Relaxed crystal structures

Cs2CuF4 (I4/mmm), relaxed in r2SCAN:
{"group": "I4/mmm", "cell": {"a": 4.33, "c": 14.139}, "sites": [["Cs", "4e", 0, 0, 0.3552], ["Cu", "2a", 0, 0, 0], ["F", "4c", 0, 0.5, 0], ["F", "4e", 0, 0, 0.1333]]}

Cs2CuF6 (I4/mmm), relaxed in HSE06:
{"group": "I4/mmm", "cell": {"a": 6.271, "c": 9.488}, "sites": [["Cs", "4d", 0, 0.5, 0.25], ["Cu", "2a", 0, 0, 0], ["F", "8h", 0.1996, 0.1996, 0], ["F", "4e", 0, 0, 0.202]]}

CsCuF6 (R-3m), relaxed in r2SCAN:
{"group": "R-3m", "cell": {"a": 7.748, "c": 7.796}, "sites": [["Cs", "3b", 0, 0, 0.5], ["Cu", "3a", 0, 0, 0], ["F", "18h", 0.1066, 0.2132, 0.1315]]}

CsCuF6 (R-3m), relaxed in r2SCAN:
{"group": "R-3m", "cell": {"a": 5.749, "c": 14.383}, "sites": [["Cs", "3b", 0, 0, 0.5], ["Cu", "3a", 0, 0, 0], ["F", "18h", 0.2894, 0.1447, 0.0703]]}

NaCuF6 (R-3), relaxed in r2SCAN:
{"group": "R-3", "cell": {"a": 4.979, "c": 13.964}, "sites": [["Na", "3b", 0, 0, 0.5], ["Cu", "3a", 0, 0, 0], ["F", "18f", 0.307, 0.2636, 0.0732]]}

CuF6 (R-3), relaxed in r2SCAN:
{"group": "R-3", "cell": {"a": 4.868, "c": 12.552}, "sites": [["Cu", "3a", 0, 0, 0], ["F", "18f", 0.3052, 0.2846, 0.0802]]}

KCuF6 (R-3), relaxed in r2SCAN:
{"group": "R-3", "cell": {"a": 7.278, "c": 7.007}, "sites": [["K", "3b", 0, 0, 0.5], ["Cu", "3a", 0, 0, 0], ["F", "18f", 0.1591, 0.2187, 0.1476]]}

CsCuF6 (R-3m), relaxed in HSE06:
{"group": "R-3m", "cell": {"a": 5.841, "c": 15.256}, "sites": [["Cs", "3b", 0, 0, 0.5], ["Cu", "3a", 0, 0, 0], ["F", "18h", 0.2826, 0.1413, 0.0663]]}

CsCuF6 (Pnnm), relaxed in r2SCAN:
{"group": "Pnnm", "cell": {"a": 5.828, "b": 8.082, "c": 5.765}, "sites": [["Cs", "2a", 0, 0, 0], ["Cu", "2c", 0, 0.5, 0], ["F", "4g", 0.2798, 0.4178, 0], ["F", "8h", 0.0794, 0.6429, 0.2163]]}
